Relaxed structures from a DFT study of the reaction RhCl(CO)2* → RhCl(CO)* + CO* on Rh(111) precovered with 6.0 NH per nm²

They can include metastable forms and reference structures, such as a clean host or a free molecule. Learned potentials proposed many of the starting structures, and made any amorphous part.

A slab (H6N6Rh64), relaxed in rev-vdW-DF2 with the first 32 atoms held:
76
Lattice="10.7803 0 0 -5.3901 9.336 0 0 0 22.5" pbc="T T F"
Rh 0 1.556 6
Rh 2.695 1.556 6
Rh 5.39 1.556 6
Rh 8.085 1.556 6
Rh -1.347 3.89 6
Rh 1.347 3.89 6
Rh 4.043 3.89 6
Rh 6.738 3.89 6
Rh -2.695 6.224 6
Rh 0 6.224 6
Rh 2.695 6.224 6
Rh 5.39 6.224 6
Rh -4.043 8.558 6
Rh -1.348 8.558 6
Rh 1.348 8.558 6
Rh 4.043 8.558 6
Rh 1.347 0.778 8.2
Rh 4.043 0.778 8.2
Rh 6.738 0.778 8.2
Rh 9.433 0.778 8.2
Rh 0 3.112 8.2
Rh 2.695 3.112 8.2
Rh 5.39 3.112 8.2
Rh 8.085 3.112 8.2
Rh -1.347 5.446 8.2
Rh 1.347 5.446 8.2
Rh 4.043 5.446 8.2
Rh 6.738 5.446 8.2
Rh -2.695 7.78 8.2
Rh 0 7.78 8.2
Rh 2.695 7.78 8.2
Rh 5.39 7.78 8.2
Rh 0.011 4.674 10.349
Rh 1.352 2.336 10.387
Rh 4.035 2.329 10.355
Rh 6.72 2.325 10.394
Rh 9.434 2.328 10.358
Rh -2.697 4.678 10.354
Rh 2.702 4.667 10.376
Rh 5.388 4.676 10.371
Rh -4.04 7.014 10.387
Rh -1.344 7.005 10.372
Rh 1.343 7.004 10.404
Rh 4.038 7 10.355
Rh -2.683 9.334 10.393
Rh -0.007 9.334 10.351
Rh 2.693 9.325 10.358
Rh 5.392 9.326 10.358
Rh 8.129 1.567 12.528
Rh -1.391 3.833 12.513
Rh 4.075 3.895 12.546
Rh 6.767 3.925 12.537
Rh -0.033 1.584 12.616
Rh 1.299 3.925 12.582
Rh -2.75 6.191 12.585
Rh 5.409 6.228 12.609
Rh -4.052 8.595 12.598
Rh 1.366 8.625 12.553
Rh 4.01 8.577 12.604
Rh 2.669 1.582 12.743
Rh 5.42 1.612 12.739
Rh -0.029 6.186 12.731
Rh 2.699 6.225 12.731
Rh -1.324 8.524 12.758
N 1.245 0.767 13.873
N 4.03 2.489 13.883
N 1.347 5.373 13.91
N -1.491 6.893 13.889
N 4.123 7.062 13.856
N 0.126 9.333 13.875
H 1.182 0.743 14.897
H 4.052 2.544 14.909
H 1.335 5.309 14.935
H -1.531 6.873 14.915
H 4.173 7.106 14.88
H 0.175 9.303 14.901
